Relaxed structures from a DFT study of a Se vacancy near the interface of amorphous HfO2 on monolayer WSe2

They can include metastable forms and reference structures, such as a clean host or a free molecule. Learned potentials proposed many of the starting structures, and made any amorphous part.

A periodic cell (H8Hf50O104Se31W16, charge +1, net moment 1 μB), relaxed in HSE06+D3(BJ):
209
Lattice="13.1978 0 0 0 11.4296 0 0 0 20.1295" pbc="T T T"
Se 5.274 0.648 1.419
Se 8.591 0.593 1.53
Se 6.898 3.475 1.507
Se 6.967 9.24 1.55
Se 1.985 0.587 1.617
Se 11.883 0.62 1.594
Se 0.335 3.477 1.589
Se 3.628 3.452 1.574
Se 10.27 3.473 1.556
Se 1.977 6.33 1.601
Se 5.245 6.343 1.559
Se 11.899 6.337 1.591
Se 8.588 6.366 1.565
Se 0.336 9.196 1.629
Se 10.256 9.202 1.593
Se 3.587 9.265 1.609
W 5.283 2.427 3.141
W 6.837 11.175 3.131
W 1.995 2.501 3.235
W 8.566 2.518 3.154
W 11.885 2.52 3.247
W 3.633 5.365 3.229
W 6.917 5.379 3.175
W 10.236 5.378 3.212
W 5.277 8.293 3.171
W 8.583 8.277 3.223
W 10.226 11.097 3.243
W 3.78 11.198 3.21
W 0.326 5.384 3.251
W 1.991 8.211 3.266
W 11.883 8.233 3.26
W 0.299 11.114 3.283
Se 8.477 0.647 4.828
Se 6.912 3.416 4.787
Se 8.556 6.33 4.837
Se 5.29 6.367 4.808
Se 6.881 9.296 4.827
Se 2.075 0.612 4.883
Se 11.85 0.639 4.927
Se 3.687 3.389 4.854
Se 0.34 3.471 4.894
Se 10.187 3.469 4.855
Se 1.991 6.304 4.902
Se 11.861 6.314 4.907
Se 0.337 9.185 4.915
Se 10.216 9.2 4.907
Se 3.696 9.278 4.858
H 5.772 6.739 7.054
O 5.475 3.458 7.275
H 2.753 5.641 7.333
H 8.509 7.025 7.337
H 0.395 0.371 7.541
O 3.52 6.103 7.686
O 0.17 10.866 7.668
O 0.966 2.114 7.763
O 11.01 2.52 7.825
O 6.111 6.368 7.875
O 8.421 7.728 7.989
Hf 5.979 1.785 8.169
O 2.852 9.407 8.177
O 4.047 0.995 8.261
O 7.983 1.383 8.466
O 13.122 5.076 8.459
O 1.065 7.701 8.547
Hf 12.715 3.205 8.617
Hf 5.001 4.758 8.725
O 11.956 8.653 8.905
O 6.047 11.18 8.947
O 10.703 6.406 9.029
Hf 2.414 1.919 9.08
O 3.183 3.828 9.135
Hf 3.014 7.559 9.119
Hf 0.666 9.674 9.1
Hf 10.028 8.266 9.314
O 5.02 8.556 9.328
Hf 4.093 10.51 9.276
Hf 9.953 2.04 9.354
Hf 6.844 7.51 9.477
O 8.794 3.758 9.615
Hf 12.76 6.713 9.559
O 5.818 2.958 9.737
O 9.888 11.239 9.717
O 8.133 9.213 9.84
O 2.121 11.42 9.792
Hf 7.833 11.241 9.881
O 0.856 2.942 10.228
O 6.497 5.525 10.163
O 4.088 6.071 10.212
O 11.756 1.358 10.295
O 11.328 3.665 10.314
Hf 9.945 5.203 10.595
O 1.647 6.253 10.61
O 2.269 9.054 10.61
O 8.817 7.05 10.721
O 13.07 10.599 10.909
Hf 7.338 3.333 11.043
Hf 2.375 4.372 11.012
O 8.395 1.46 11.093
O 3.198 2.136 11.108
O 13.137 8.04 11.194
O 10.505 8.998 11.218
O 4.303 10.783 11.341
Hf 11.176 11.121 11.348
O 11.589 6.091 11.389
O 6.402 7.865 11.566
O 7.094 10.51 11.685
Hf 12.652 2.65 11.814
Hf 1.707 11.008 11.825
Hf 5.245 6.086 11.893
O 8.873 4.362 12.116
Hf 1.731 7.75 12.125
Hf 8.468 8.761 12.071
O 6.299 1.916 12.293
Hf 4.395 1.302 12.418
O 0.89 4.231 12.392
O 3.782 4.701 12.386
O 6.361 4.464 12.515
O 3.834 7.822 12.452
Hf 5.29 9.381 12.593
O 0.771 1.251 12.654
Hf 11.716 7.664 12.66
O 11.28 1.238 12.758
O 9.387 10.674 12.886
Hf 7.651 0.534 13.124
O 1.377 9.506 13.162
O 2.954 0.187 13.34
O 11.786 3.708 13.34
O 9.759 8.073 13.515
O 0.458 7.069 13.578
O 5.609 11.305 13.607
O 7.153 8.941 13.691
O 11.937 9.522 13.68
O 8.574 2.267 13.782
Hf 7.87 4.244 13.934
O 3.698 2.49 13.979
Hf 0.027 5.043 14.131
O 8.006 6.239 14.105
O 11.448 6.205 14.149
O 5.252 6.323 14.055
Hf 10.542 2.399 14.26
Hf 4.303 4.37 14.426
Hf 1.885 1.552 14.458
O 2.725 5.607 14.614
O 4.813 9.011 14.618
O 0.687 3.13 14.85
Hf 10.264 10.031 14.779
O 6.261 3.886 15.074
O 9.618 4.264 15.149
Hf 6.649 7.55 15.077
Hf 0.364 9.428 15.063
O 7.696 11.37 15.108
Hf 9.767 6.504 15.167
O 10.221 0.653 15.31
Hf 3.517 7.306 15.262
O 1.244 11.256 15.442
Hf 5.639 10.75 15.545
O 2.065 8.598 15.786
O 10.195 8.356 15.948
O 11.949 10.325 16.028
O 11.506 2.597 16.114
O 13.149 5.19 16.157
O 7.965 6.876 16.436
O 5.209 7.111 16.406
O 2.299 2.084 16.477
O 4.247 3.979 16.528
O 6.087 1.143 16.642
O 6.682 9.357 16.572
O 12.911 8.02 16.849
O 4.03 11.086 16.804
Hf 8.321 0.777 16.932
O 8.145 2.858 16.884
Hf 0.244 3.228 16.908
Hf 11.408 0.578 17.146
Hf 6.209 3.391 17.064
O 10.193 5.839 17.109
O 2.974 6.615 17.092
O 9.628 10.606 17.177
Hf 10.104 3.724 17.275
Hf 1.958 0.162 17.406
O 0.095 1.194 17.599
Hf 1.694 8.02 17.844
Hf 10.805 8.914 17.808
Hf 12.389 6.142 17.907
O 9.977 1.686 18.003
O 6.469 5.14 18.036
Hf 3.227 3.117 18.076
O 11.91 4.114 18.173
Hf 4.753 6.481 18.224
Hf 8.182 6.43 18.305
O 1.404 9.965 18.32
Hf 5.099 0.499 18.408
O 1.436 3.768 18.374
O 7.319 0.039 18.529
Hf 7.087 9.42 18.517
O 8.874 8.371 18.618
O 5.238 2.576 18.651
O 11.768 10.543 18.712
O 3.13 1.133 18.787
O 9.007 4.575 18.945
O 0.812 6.629 18.896
O 11.284 7.416 18.947
O 6.474 7.488 18.915
H 12.719 10.408 18.87
O 3.619 8.071 18.975
O 3.637 4.974 19.143
O 5.276 10.078 19.148
H 2.715 5.285 19.198
H 4.133 8.902 19.155
H 8.447 3.984 19.456

A periodic cell (H16Hf100O208Se63W32), relaxed in HSE06+D3(BJ):
419
Lattice="13.1978 11.4296 0 -13.1978 11.4296 0 0 0 20.1295" pbc="T T T"
Se -7.922 12.103 1.409
Se -4.585 6.399 1.54
Se -6.222 9.276 1.53
Se -4.59 12.06 1.511
Se -6.28 14.931 1.496
Se -2.905 3.501 1.561
Se 0.358 3.5 1.569
Se 3.647 3.476 1.559
Se -1.273 6.369 1.573
Se 2.001 6.371 1.607
Se 5.26 6.37 1.57
Se -2.916 9.241 1.577
Se 0.362 9.229 1.615
Se 6.977 9.249 1.592
Se 10.278 9.231 1.595
Se -9.604 9.284 1.575
Se 3.617 9.266 1.634
Se -11.202 12.046 1.576
Se -1.283 12.08 1.609
Se 1.982 12.07 1.649
Se 5.284 12.101 1.632
Se 8.631 12.076 1.571
Se 11.926 12.075 1.595
Se -2.905 14.927 1.552
Se 0.355 14.933 1.61
Se 3.617 14.911 1.63
Se 6.944 14.933 1.554
Se -4.589 17.813 1.554
Se -1.274 17.789 1.593
Se 1.984 17.808 1.617
Se 5.25 17.796 1.562
Se 0.351 20.649 1.601
W -6.343 11.215 3.109
W -7.894 13.881 3.126
W -4.615 13.973 3.143
W 2.018 2.525 3.216
W -1.281 2.552 3.238
W -6.244 5.435 3.174
W -2.937 5.42 3.197
W 0.349 5.4 3.233
W 3.645 5.374 3.223
W -7.908 8.334 3.154
W -4.593 8.31 3.194
W -1.296 8.264 3.242
W 5.296 8.29 3.214
W 8.614 8.275 3.228
W -2.968 11.135 3.228
W 10.273 11.136 3.247
W -9.448 11.201 3.164
W 6.979 11.15 3.24
W 8.624 13.996 3.199
W -6.258 16.825 3.171
W -2.946 16.83 3.206
W 3.628 16.844 3.242
W 2.003 8.267 3.275
W -12.83 11.116 3.262
W 0.336 11.12 3.293
W 3.643 11.139 3.3
W -1.309 13.982 3.255
W 1.98 13.976 3.29
W 5.307 14.017 3.256
W 0.341 16.842 3.262
W -1.29 19.691 3.251
W 2.004 19.729 3.258
Se 3.703 3.401 4.839
Se -4.605 6.392 4.825
Se 5.306 6.351 4.816
Se -6.296 9.333 4.797
Se -4.712 12.106 4.817
Se -6.269 14.862 4.78
Se 7.001 14.983 4.838
Se -4.615 17.762 4.838
Se 5.31 17.855 4.799
Se -2.944 3.528 4.864
Se 0.375 3.496 4.881
Se 1.997 6.325 4.884
Se -1.309 6.351 4.886
Se -2.965 9.232 4.882
Se 0.338 9.199 4.928
Se 3.67 9.207 4.922
Se 6.959 9.226 4.874
Se 10.255 9.222 4.899
Se -9.478 9.322 4.851
Se -11.095 12.072 4.871
Se -1.345 12.083 4.917
Se 5.345 12.117 4.918
Se 8.626 12.112 4.885
Se 11.923 12.09 4.908
Se -3.005 14.926 4.853
Se 0.321 14.947 4.924
Se 3.639 14.951 4.909
Se -1.324 17.781 4.903
Se 1.993 17.815 4.896
Se 0.356 20.649 4.92
Se 1.985 12.074 4.953
H -7.374 6.689 7.048
H 5.822 6.67 7.041
H 2.848 17.165 7.145
H 2.837 5.735 7.152
H -4.697 7.055 7.327
O -7.735 14.875 7.284
O 5.457 14.87 7.261
H -4.702 18.464 7.313
H 0.387 0.355 7.525
H 0.387 11.782 7.543
O 3.541 6.105 7.693
O 0.156 10.853 7.699
O 3.547 17.534 7.694
O 0.158 22.288 7.689
O 0.962 2.103 7.758
O -2.198 2.5 7.828
O 0.958 13.508 7.775
O -2.228 13.971 7.807
O -7.055 6.334 7.887
O 6.138 6.325 7.884
O -4.779 7.733 8.007
O 8.412 7.72 7.984
Hf 5.972 13.169 8.098
O -10.355 9.379 8.183
O 2.828 9.403 8.199
Hf -7.23 13.196 8.155
O -9.157 12.401 8.259
O 4.037 12.404 8.286
O -0.089 5.057 8.475
O -5.23 12.8 8.462
O 7.979 12.789 8.455
O -0.101 16.461 8.498
O 1.055 19.103 8.545
Hf -0.491 3.186 8.607
O 1.059 7.678 8.556
Hf -0.502 14.58 8.611
Hf 4.993 4.737 8.732
Hf 5.006 16.151 8.715
O -1.247 8.635 8.925
O 6.042 11.158 8.936
O -1.251 20.063 8.898
O -2.502 6.389 9.045
O -7.159 11.159 8.951
O -2.508 17.819 9.028
Hf 3.011 7.542 9.112
Hf 0.673 9.654 9.106
Hf -10.79 13.33 9.07
Hf 2.408 13.328 9.093
O 3.188 15.232 9.131
Hf 3.002 18.956 9.114
Hf 0.657 21.081 9.098
O 3.177 3.812 9.152
Hf -3.173 8.248 9.334
O -8.181 8.53 9.341
O 5.025 8.552 9.314
Hf -9.115 10.485 9.274
Hf 4.091 10.495 9.287
Hf -3.267 13.47 9.334
Hf 9.937 13.451 9.349
Hf -3.178 19.681 9.301
Hf -6.356 7.493 9.488
Hf 6.838 7.491 9.471
Hf -0.441 6.696 9.569
O -4.427 15.182 9.611
O 8.788 15.173 9.619
Hf -0.449 18.117 9.554
O -3.324 11.244 9.695
O 9.875 11.219 9.721
O -7.395 14.353 9.738
O 5.836 14.357 9.696
O 8.123 9.197 9.838
O -11.08 11.404 9.785
O 2.118 11.405 9.826
O -5.064 9.204 9.868
Hf -5.381 11.233 9.887
Hf 7.82 11.227 9.873
O 0.841 2.907 10.223
O 4.115 6.099 10.197
O -1.391 12.777 10.183
O 0.864 14.372 10.225
O -6.7 16.915 10.181
O 6.492 16.939 10.178
O 4.075 17.464 10.216
O -1.462 1.333 10.299
O -1.879 3.644 10.313
O -1.904 15.063 10.33
Hf -3.257 5.183 10.608
O 1.654 6.22 10.613
O 2.267 9.029 10.627
Hf -3.269 16.616 10.594
O 1.645 17.676 10.607
O 2.259 20.474 10.611
O -4.377 7.04 10.742
O -4.393 18.462 10.711
O -0.139 10.571 10.918
O -0.137 22.01 10.904
Hf 2.35 4.335 11.017
Hf 7.315 14.748 11.029
Hf -5.883 14.758 11.042
Hf 2.385 15.796 10.998
O -4.825 12.881 11.087
O 8.377 12.876 11.091
O -10.013 13.54 11.11
O 3.201 13.57 11.118
O -0.057 8.012 11.205
O -2.691 9 11.237
O -0.073 19.45 11.189
O -2.7 20.409 11.208
O -8.903 10.766 11.339
O 4.312 10.766 11.349
Hf -2.02 11.144 11.283
O -1.614 6.071 11.405
Hf 11.164 11.096 11.351
O -1.621 17.499 11.386
O 6.404 7.85 11.563
O -6.803 7.85 11.585
O -6.12 10.502 11.696
O 7.085 10.495 11.684
Hf -0.571 2.618 11.805
Hf -11.497 10.997 11.815
Hf -0.536 14.086 11.785
Hf 5.245 6.077 11.893
Hf 1.685 10.961 11.851
Hf 5.234 17.5 11.896
O -4.343 4.35 12.12
Hf 1.742 7.716 12.137
Hf 8.469 8.744 12.06
Hf -4.733 8.771 12.09
O -4.342 15.774 12.118
Hf 1.72 19.171 12.119
O -6.903 13.339 12.317
O 6.283 13.332 12.292
O 0.866 4.189 12.386
O 3.773 4.695 12.367
Hf -8.808 12.714 12.418
Hf 4.38 12.712 12.422
O 0.899 15.654 12.387
O 3.775 16.115 12.394
O 3.846 7.807 12.467
O -6.857 15.875 12.534
O 6.349 15.88 12.513
O 3.82 19.237 12.457
O 0.759 1.227 12.642
Hf -7.918 9.373 12.6
Hf 5.304 9.369 12.598
O -1.964 12.716 12.624
Hf -1.48 7.651 12.67
O 0.745 12.655 12.66
Hf -1.487 19.07 12.657
O 11.269 12.643 12.766
O -3.83 10.653 12.905
O 9.379 10.658 12.881
Hf -5.552 11.95 13.144
Hf 7.636 11.951 13.12
O 1.387 9.452 13.178
O 1.363 20.929 13.156
O -1.462 3.696 13.306
O -10.252 11.603 13.337
O 2.939 11.596 13.344
O -1.388 15.127 13.336
O -3.439 19.466 13.495
O 0.45 7.008 13.559
O -3.447 8.083 13.553
O -7.606 11.29 13.612
O 5.605 11.292 13.615
O 0.453 18.498 13.58
O -6.055 8.945 13.711
O 7.179 8.925 13.688
O -1.279 20.94 13.667
O -1.22 9.456 13.755
O -4.606 13.672 13.795
O 8.558 13.684 13.784
Hf -5.333 15.645 13.943
Hf 7.85 15.66 13.932
O -9.513 13.911 13.97
O 3.68 13.897 13.988
Hf -0.026 5.012 14.099
O -5.221 6.226 14.131
O 5.276 6.314 14.057
Hf 0.051 16.461 14.139
O -5.188 17.64 14.112
O -1.74 17.612 14.15
O 5.226 17.733 14.066
O -1.786 6.196 14.156
Hf -2.632 13.811 14.22
Hf -2.676 2.387 14.262
Hf 4.312 4.358 14.41
Hf -11.328 12.972 14.447
Hf 4.273 15.778 14.43
Hf 1.861 12.951 14.464
O 2.755 5.603 14.601
O -8.404 9.003 14.623
O 4.86 8.993 14.621
O 2.682 17.016 14.6
O 0.634 3.087 14.816
Hf -2.903 9.96 14.793
Hf 10.248 10.025 14.776
O 0.681 14.543 14.855
Hf 0.346 20.853 15.046
Hf 6.673 7.539 15.084
Hf -6.585 7.551 15.085
Hf 0.39 9.341 15.139
O -5.546 11.447 15.137
O 7.687 11.362 15.107
O -2.71 11.999 15.13
O -6.939 15.298 15.088
O 6.232 15.285 15.063
O -3.588 15.67 15.147
O -3.595 4.257 15.152
Hf -3.461 6.485 15.195
Hf -3.424 17.913 15.161
Hf 3.56 7.298 15.256
O 10.203 12.071 15.306
Hf 3.484 18.717 15.25
O -11.973 11.249 15.43
O 1.21 11.244 15.452
Hf 5.638 10.735 15.561
Hf -7.599 10.763 15.562
O 2.215 8.674 15.78
O 2.036 20.009 15.772
O -3.023 19.777 15.933
O -2.981 8.296 16.015
O -1.261 21.751 16.013
O -1.722 2.583 16.117
O -0.073 5.141 16.107
O -1.714 14.029 16.101
O -1.239 10.173 16.175
O -0.051 16.604 16.165
O -8.031 7.114 16.409
O 5.243 7.106 16.416
O -5.219 18.284 16.446
O 2.262 2.09 16.461
O 4.228 3.968 16.514
O -5.272 6.923 16.456
O 2.286 13.497 16.481
O 4.224 15.406 16.536
O -6.576 9.384 16.608
O 6.692 9.366 16.603
O 6.078 12.565 16.648
O -0.03 7.858 16.657
O -7.16 12.571 16.696
O -9.212 11.101 16.803
O 4.032 11.077 16.817
Hf 0.216 3.211 16.886
Hf 8.308 12.198 16.936
O -5.096 14.29 16.912
O 8.127 14.276 16.87
Hf 0.224 14.639 16.914
O -0.33 19.442 16.851
O -3.649 10.634 16.986
Hf -4.973 12.206 17.011
O -3.098 5.825 17.146
O 3.009 6.589 17.078
Hf -1.794 11.992 17.057
Hf 11.383 11.996 17.146
Hf -7.021 14.838 17.087
Hf 6.188 14.789 17.052
O -2.985 17.246 17.087
O 2.927 18.013 17.069
O 9.623 10.596 17.17
Hf -3.11 3.723 17.296
Hf -3.12 15.136 17.255
Hf -11.275 11.59 17.398
Hf 1.939 11.568 17.408
O 0.068 1.185 17.596
O 0.067 12.602 17.583
Hf -0.758 6.184 17.823
Hf 1.751 8.004 17.823
Hf 1.653 19.427 17.831
Hf -2.385 20.325 17.795
Hf -2.609 8.985 17.884
O -3.257 13.069 17.928
Hf -0.839 17.536 17.913
O 9.958 13.107 18.008
O 6.442 16.558 18.004
Hf 3.19 3.138 18.066
O -1.298 4.148 18.134
Hf 3.203 14.524 18.085
O -6.735 16.572 18.054
Hf 4.767 6.482 18.236
O -1.313 15.51 18.17
Hf 4.692 17.873 18.213
O 1.401 3.786 18.343
Hf -5.082 6.392 18.311
O 1.386 9.936 18.286
Hf -5.011 17.87 18.326
O 1.384 21.38 18.292
Hf -8.165 11.949 18.445
Hf 5.084 11.92 18.425
O 1.409 15.167 18.381
O 7.316 11.48 18.54
O 8.878 8.376 18.61
Hf -6.254 9.392 18.578
Hf 7.095 9.432 18.556
O -5.926 11.441 18.595
O -4.416 8.39 18.672
O 11.753 10.53 18.701
O -8.005 14.023 18.665
O 5.22 13.996 18.651
O -1.835 7.508 18.827
O -1.662 10.635 18.763
O 3.115 12.543 18.791
O -10.118 12.582 18.777
O 0.823 6.624 18.863
O -6.798 7.451 18.923
O 6.488 7.493 18.922
O -4.187 16.008 18.933
O 0.785 18.037 18.885
O -1.945 18.819 18.936
O 3.564 19.467 18.946
H -0.499 21.835 18.889
O -4.242 4.549 18.957
O 3.657 8.08 18.959
H -0.75 10.496 19.05
O 3.623 4.981 19.131
O -8.038 10.077 19.147
O 3.601 16.375 19.15
H 2.71 5.31 19.217
H -9.15 8.875 19.157
H 4.162 8.908 19.174
O 5.28 10.09 19.182
H 2.683 16.681 19.254
H -4.725 15.435 19.487
H 8.437 15.393 19.517
